Relaxed surfaces of ErPtIn (P-62m)

Miller indices refer to the conventional cell with roughly a = 7.6 Å, c = 3.8 Å. A slab's termination, or an adsorbate's site, needn't be the most stable one. Unless it was free, the lattice is the bulk crystal's, which may come from another functional.

A (11-21) slab (9 Er, 9 In and 9 Pt atoms), relaxed in RPBE with the first 14 atoms held:
27
Lattice="8.6383 0 0 -1.7101 8.4673 0 0 0 22.1178" pbc="T T F"
In 5.063 6.187 6.266
Pt 6.758 8.259 6.499
In 2.582 0.427 6.817
In -0.093 2.616 6.817
Er 3.089 3.776 7.11
Er 5.833 0.716 7.574
Er -0.453 5.859 7.574
Pt 5.993 3.834 7.738
Pt 2.572 6.634 7.738
Pt 1.739 2.126 9.125
In 6.895 8.427 9.189
Er 4.876 5.959 9.644
In 4.414 2.632 9.777
In 1.707 4.848 9.777
Er 7.6 3 10.161
Er 1.436 8.043 10.161
Pt 6.054 0.372 10.478
Pt -0.834 6.007 10.478
Pt 3.52 4.302 11.893
In 1.772 2.166 12.111
Er 6.703 8.192 12.268
In 6.093 4.934 12.746
In 3.63 6.949 12.746
Er 4.973 1.753 12.764
Er 0.733 5.221 12.764
Pt 7.751 2.668 12.879
Pt 1.08 8.126 12.879

A (11-21) slab (9 Er, 9 In and 9 Pt atoms), relaxed in RPBE with the first 15 atoms held:
27
Lattice="8.6383 0 0 -1.7101 8.4673 0 0 0 22.1178" pbc="T T F"
Pt 7.758 2.671 6.686
Pt 1.082 8.133 6.686
Er 4.973 1.755 6.841
Er 0.736 5.222 6.841
In 6.091 4.938 6.853
In 3.634 6.948 6.853
Er 6.706 8.196 7.337
In 1.775 2.169 7.493
Pt 3.524 4.306 7.723
Pt 6.058 0.366 9.125
Pt -0.84 6.011 9.125
Er 7.583 2.987 9.385
Er 1.426 8.024 9.385
In 4.414 2.632 9.841
In 1.707 4.848 9.841
Er 4.859 5.939 9.902
In 0.015 0.018 10.396
Pt 1.754 2.144 10.485
Pt 5.997 3.845 11.864
Pt 2.581 6.639 11.864
Er 5.85 0.722 12.026
Er -0.45 5.877 12.026
Er 3.099 3.788 12.511
In 2.6 0.439 12.798
In -0.084 2.635 12.798
Pt 6.773 8.278 13.088
In 5.077 6.205 13.313

A (11-21) slab with H added as an adsorbate (9 Er, 1 H, 9 In and 9 Pt atoms), relaxed in RPBE with the first 14 atoms held:
28
Lattice="8.6383 0 0 -1.7101 8.4673 0 0 0 22.1178" pbc="T T F"
In 5.063 6.187 6.266
Pt 6.758 8.259 6.499
In 2.582 0.427 6.817
In -0.093 2.616 6.817
Er 3.089 3.776 7.11
Er 5.833 0.716 7.574
Er -0.453 5.859 7.574
Pt 5.993 3.834 7.738
Pt 2.572 6.634 7.738
Pt 1.739 2.126 9.125
In 6.895 8.427 9.189
Er 4.876 5.959 9.644
In 4.414 2.632 9.777
In 1.707 4.848 9.777
Er 7.605 2.97 10.153
Er 1.443 8.059 10.182
Pt 6.055 0.355 10.44
Pt -0.855 5.975 10.444
Pt 3.46 4.281 11.892
In 1.767 2.12 12.135
Er 6.702 8.109 12.312
Er 4.92 1.659 12.744
In 6.037 4.834 12.68
In 3.561 6.933 12.69
Er 0.639 5.183 12.782
Pt 7.739 2.586 12.859
Pt 0.975 8.066 12.942
H -0.27 7.109 13.789

A (11-21) slab with H added as an adsorbate (9 Er, 1 H, 9 In and 9 Pt atoms), relaxed in RPBE with the first 15 atoms held:
28
Lattice="8.6383 0 0 -1.7101 8.4673 0 0 0 22.1178" pbc="T T F"
Pt 7.758 2.671 6.686
Pt 1.082 8.133 6.686
Er 4.973 1.755 6.841
Er 0.736 5.222 6.841
In 6.091 4.938 6.853
In 3.634 6.948 6.853
Er 6.706 8.196 7.337
In 1.775 2.169 7.493
Pt 3.524 4.306 7.723
Pt 6.058 0.366 9.125
Pt -0.84 6.011 9.125
Er 7.583 2.987 9.385
Er 1.426 8.024 9.385
In 4.414 2.632 9.841
In 1.707 4.848 9.841
Er 4.852 5.953 9.882
In 8.605 0.03 10.386
Pt 1.768 2.119 10.497
Pt 6.058 3.925 11.805
Pt 2.586 6.674 11.834
Er -0.418 5.906 12.02
Er 5.777 0.826 12.09
Er 3.173 3.749 12.514
In 2.579 0.378 12.721
In -0.056 2.674 12.779
Pt 6.766 8.341 13.081
H 4.039 1.776 13.332
In 5.073 6.268 13.26

A (11-21) slab with H added as an adsorbate (9 Er, 1 H, 9 In and 9 Pt atoms), relaxed in RPBE with the first 15 atoms held:
28
Lattice="8.6383 0 0 -1.7101 8.4673 0 0 0 22.1178" pbc="T T F"
Pt 7.758 2.671 6.686
Pt 1.082 8.133 6.686
Er 4.973 1.755 6.841
Er 0.736 5.222 6.841
In 6.091 4.938 6.853
In 3.634 6.948 6.853
Er 6.706 8.196 7.337
In 1.775 2.169 7.493
Pt 3.524 4.306 7.723
Pt 6.058 0.366 9.125
Pt -0.84 6.011 9.125
Er 7.583 2.987 9.385
Er 1.426 8.024 9.385
In 4.414 2.632 9.841
In 1.707 4.848 9.841
Er 4.854 5.942 9.896
In -1.694 8.464 10.396
Pt 1.739 2.146 10.476
Pt 5.988 3.816 11.871
Er 5.789 0.633 12.013
Pt 2.509 6.595 11.977
Er -0.438 5.856 12.057
Er 3.072 3.729 12.524
In 2.539 0.443 12.795
In -0.15 2.563 12.772
H 1.642 5.462 13.099
Pt 6.717 8.236 13.084
In 5.072 6.142 13.327

A (11-21) slab with H added as an adsorbate (9 Er, 1 H, 9 In and 9 Pt atoms), relaxed in RPBE with the first 15 atoms held:
28
Lattice="8.6383 0 0 -1.7101 8.4673 0 0 0 22.1178" pbc="T T F"
Pt 7.758 2.671 6.686
Pt 1.082 8.133 6.686
Er 4.973 1.755 6.841
Er 0.736 5.222 6.841
In 6.091 4.938 6.853
In 3.634 6.948 6.853
Er 6.706 8.196 7.337
In 1.775 2.169 7.493
Pt 3.524 4.306 7.723
Pt 6.058 0.366 9.125
Pt -0.84 6.011 9.125
Er 7.583 2.987 9.385
Er 1.426 8.024 9.385
In 4.414 2.632 9.841
In 1.707 4.848 9.841
Er 4.853 5.952 9.882
Pt 1.743 2.143 10.463
In -1.703 8.465 10.453
Pt 6.002 3.857 11.841
Pt 2.59 6.639 11.868
Er -0.413 5.852 12.013
Er 5.804 0.725 12.069
Er 3.079 3.8 12.497
In 2.477 0.395 12.755
In -0.089 2.726 12.832
Pt 6.647 8.422 13.192
In 5.099 6.191 13.261
H 7.136 0.447 14.198

A (11-21) slab with CH3 added as an adsorbate (1 C, 9 Er, 3 H, 9 In and 9 Pt atoms), relaxed in RPBE with the first 15 atoms held:
31
Lattice="8.6383 0 0 -1.7101 8.4673 0 0 0 22.1178" pbc="T T F"
Pt 7.758 2.671 6.686
Pt 1.082 8.133 6.686
Er 4.973 1.755 6.841
Er 0.736 5.222 6.841
In 6.091 4.938 6.853
In 3.634 6.948 6.853
Er 6.706 8.196 7.337
In 1.775 2.169 7.493
Pt 3.524 4.306 7.723
Pt 6.058 0.366 9.125
Pt -0.84 6.011 9.125
Er 7.583 2.987 9.385
Er 1.426 8.024 9.385
In 4.414 2.632 9.841
In 1.707 4.848 9.841
Er 4.848 5.939 9.889
In -0.001 0.019 10.364
Pt 1.766 2.132 10.525
Pt 6.026 3.884 11.808
Pt 2.568 6.688 11.859
Er 5.872 0.719 11.962
Er -0.431 5.909 12.017
Er 3.131 3.73 12.565
In 2.575 0.429 12.744
In -0.136 2.668 12.765
Pt 6.751 8.32 13.062
In 5.068 6.227 13.254
C 3.455 2.049 14.417
H 4.433 2.581 14.418
H 2.669 2.737 14.81
H 3.545 1.28 15.196

A (11-21) slab with CH3 added as an adsorbate (1 C, 9 Er, 3 H, 9 In and 9 Pt atoms), relaxed in RPBE with the first 15 atoms held:
31
Lattice="8.6383 0 0 -1.7101 8.4673 0 0 0 22.1178" pbc="T T F"
Pt 7.758 2.671 6.686
Pt 1.082 8.133 6.686
Er 4.973 1.755 6.841
Er 0.736 5.222 6.841
In 6.091 4.938 6.853
In 3.634 6.948 6.853
Er 6.706 8.196 7.337
In 1.775 2.169 7.493
Pt 3.524 4.306 7.723
Pt 6.058 0.366 9.125
Pt -0.84 6.011 9.125
Er 7.583 2.987 9.385
Er 1.426 8.024 9.385
In 4.414 2.632 9.841
In 1.707 4.848 9.841
Er 4.847 5.951 9.879
In 8.609 0.029 10.379
Pt 1.77 2.129 10.521
Pt 6.049 3.915 11.785
Pt 2.577 6.684 11.842
Er -0.419 5.909 12.015
Er 5.802 0.795 12.059
Er 3.174 3.725 12.536
In 2.566 0.398 12.685
In -0.089 2.679 12.786
Pt 6.747 8.343 13.073
In 5.068 6.253 13.241
C 4.002 1.866 14.284
H 5.041 1.526 14.468
H 4.031 2.922 14.65
H 3.407 1.341 15.048

A (11-21) slab with CH3 added as an adsorbate (1 C, 9 Er, 3 H, 9 In and 9 Pt atoms), relaxed in RPBE with the first 15 atoms held:
31
Lattice="8.6383 0 0 -1.7101 8.4673 0 0 0 22.1178" pbc="T T F"
Pt 7.758 2.671 6.686
Pt 1.082 8.133 6.686
Er 4.973 1.755 6.841
Er 0.736 5.222 6.841
In 6.091 4.938 6.853
In 3.634 6.948 6.853
Er 6.706 8.196 7.337
In 1.775 2.169 7.493
Pt 3.524 4.306 7.723
Pt 6.058 0.366 9.125
Pt -0.84 6.011 9.125
Er 7.583 2.987 9.385
Er 1.426 8.024 9.385
In 4.414 2.632 9.841
In 1.707 4.848 9.841
Er 4.874 5.927 9.88
In -1.674 8.442 10.381
Pt 1.734 2.161 10.526
Pt 6.041 3.854 11.838
Pt 2.648 6.716 11.772
Er 5.875 0.757 12.015
Er -0.366 5.833 12.068
Er 3.014 3.857 12.552
In -0.131 2.581 12.675
In 2.65 0.441 12.78
Pt 6.852 8.265 13.076
In 5.134 6.211 13.236
C 1.11 4.349 14.243
H 1.956 5.063 14.396
H 0.238 4.898 14.645
H 1.259 3.521 14.96
